Relaxed structures from a DFT study of a free-standing (100) film of 8 cation layers cut from monoclinic (P21/c) Hf0.5Zr0.5O2; Hf and Zr in alternate planes, bare

They can include metastable forms, forms that only their symmetry keeps from distorting, and reference structures, such as a clean host or a free molecule. Many lattices were held, and may come from another functional. Learned potentials proposed many of the starting structures, and made any amorphous part.

A film (8 Hf, 32 O and 8 Zr atoms), relaxed in r2SCAN+rVV10:
48
Lattice="5.2088 0 0 0 5.2685 0 0 0 33.4" pbc="T T F"
O 0.907 1.282 7.033
O 1.638 3.908 7.021
Zr 2.234 0.244 8.005
Hf 0.355 2.877 8.102
O 3.855 1.558 8.816
O 3.984 4.164 8.812
O 1.351 1.697 9.494
O 1.284 4.314 9.49
Zr 4.957 0.326 10.258
Hf 2.868 2.963 10.257
O 4.383 2.118 11.291
O 3.424 4.741 11.271
O 0.803 0.274 12.047
O 1.789 2.901 12.024
Hf 0.236 2.064 13.056
Zr 2.382 4.7 13.053
O 3.869 0.737 13.913
O 3.967 3.349 13.909
O 1.356 0.851 14.45
O 1.271 3.464 14.445
Hf 2.832 2.134 15.301
Zr 4.995 4.768 15.304
O 4.382 1.3 16.338
O 3.411 3.927 16.313
O 1.777 2.076 17.061
O 0.806 4.716 17.088
Hf 0.228 1.241 18.098
Zr 2.39 3.876 18.095
O 3.96 2.524 18.95
O 3.875 5.179 18.955
O 1.362 0.026 19.49
O 1.264 2.638 19.487
Hf 2.839 1.311 20.343
Zr 4.986 3.943 20.346
O 4.392 0.474 21.375
O 3.407 3.1 21.353
O 1.776 1.256 22.108
O 0.818 3.901 22.129
Hf 0.262 0.411 23.142
Zr 2.351 3.048 23.142
O 3.954 1.677 23.905
O 3.886 4.328 23.909
O 1.249 1.815 24.583
O 1.378 4.478 24.587
Hf 2.958 0.496 25.298
Zr 4.837 3.13 25.394
O 3.51 2.091 26.366
O 4.241 4.733 26.379

A film (8 Hf, 32 O and 8 Zr atoms), relaxed in r2SCAN+rVV10:
48
Lattice="5.2088 0 0 0 5.2685 0 0 0 33.4" pbc="T T F"
O 0.906 1.28 7.013
O 1.639 3.906 7.001
Zr 2.234 0.243 7.985
Hf 0.355 2.877 8.081
O 3.855 1.557 8.795
O 3.984 4.163 8.791
O 1.351 1.697 9.474
O 1.283 4.314 9.47
Zr 4.957 0.326 10.237
Hf 2.868 2.963 10.235
O 3.423 4.742 11.248
O 4.384 2.119 11.269
O 0.802 0.275 12.026
O 1.79 2.901 12.003
Hf 0.237 2.067 13.035
Zr 2.384 4.702 13.031
O 3.871 0.739 13.891
O 3.969 3.351 13.886
O 1.358 0.855 14.427
O 1.272 3.467 14.423
Hf 2.834 2.138 15.279
Zr 4.997 4.771 15.282
O 4.385 1.305 16.315
O 3.413 3.932 16.289
O 1.78 2.082 17.038
O 0.808 4.722 17.065
Hf 0.23 1.248 18.076
Zr 2.392 3.883 18.072
O 3.962 2.532 18.927
O 3.878 5.188 18.932
O 1.366 0.036 19.467
O 1.267 2.647 19.463
Hf 2.843 1.321 20.32
Zr 4.989 3.953 20.323
O 3.41 3.112 21.332
O 4.396 0.487 21.353
O 1.776 1.271 22.084
O 0.825 3.916 22.103
Hf 0.263 0.41 23.123
Zr 2.356 3.044 23.123
O 3.973 1.747 23.881
O 3.878 4.4 23.876
O 1.358 1.755 24.589
O 1.284 4.419 24.585
Hf 2.959 0.398 25.278
Zr 4.843 3.031 25.382
O 4.132 1.534 26.399
O 3.626 4.178 26.389

A film (8 Hf, 32 O and 8 Zr atoms), relaxed in r2SCAN+rVV10:
48
Lattice="5.2088 0 0 0 5.2685 0 0 0 33.4" pbc="T T F"
O 1.534 1.865 6.983
O 1.007 4.49 6.995
Zr 2.235 0.361 7.998
Hf 0.352 2.992 8.101
O 3.961 1.634 8.791
O 3.884 4.239 8.795
O 1.364 1.638 9.498
O 1.271 4.254 9.505
Zr 4.957 0.341 10.256
Hf 2.865 2.976 10.257
O 4.378 2.113 11.295
O 3.428 4.736 11.278
O 0.801 0.27 12.047
O 1.788 2.896 12.025
Hf 0.235 2.06 13.059
Zr 2.38 4.696 13.056
O 3.867 0.734 13.915
O 3.966 3.346 13.911
O 1.269 3.461 14.446
O 1.354 0.848 14.451
Hf 2.831 2.132 15.302
Zr 4.992 4.765 15.305
O 4.382 1.299 16.338
O 3.408 3.926 16.312
O 1.777 2.073 17.061
O 0.803 4.713 17.088
Hf 0.226 1.24 18.098
Zr 2.387 3.875 18.095
O 3.958 2.523 18.949
O 3.873 5.179 18.954
O 1.361 0.025 19.489
O 1.263 2.637 19.486
Hf 2.839 1.31 20.341
Zr 4.983 3.942 20.344
O 4.391 0.473 21.375
O 3.406 3.098 21.354
O 1.771 1.256 22.104
O 0.822 3.9 22.122
Hf 0.259 0.391 23.144
Zr 2.351 3.026 23.144
O 3.967 1.728 23.902
O 3.875 4.38 23.895
O 1.354 1.732 24.609
O 1.279 4.395 24.605
Hf 2.954 0.373 25.298
Zr 4.838 3.005 25.402
O 4.136 1.502 26.417
O 3.612 4.146 26.406
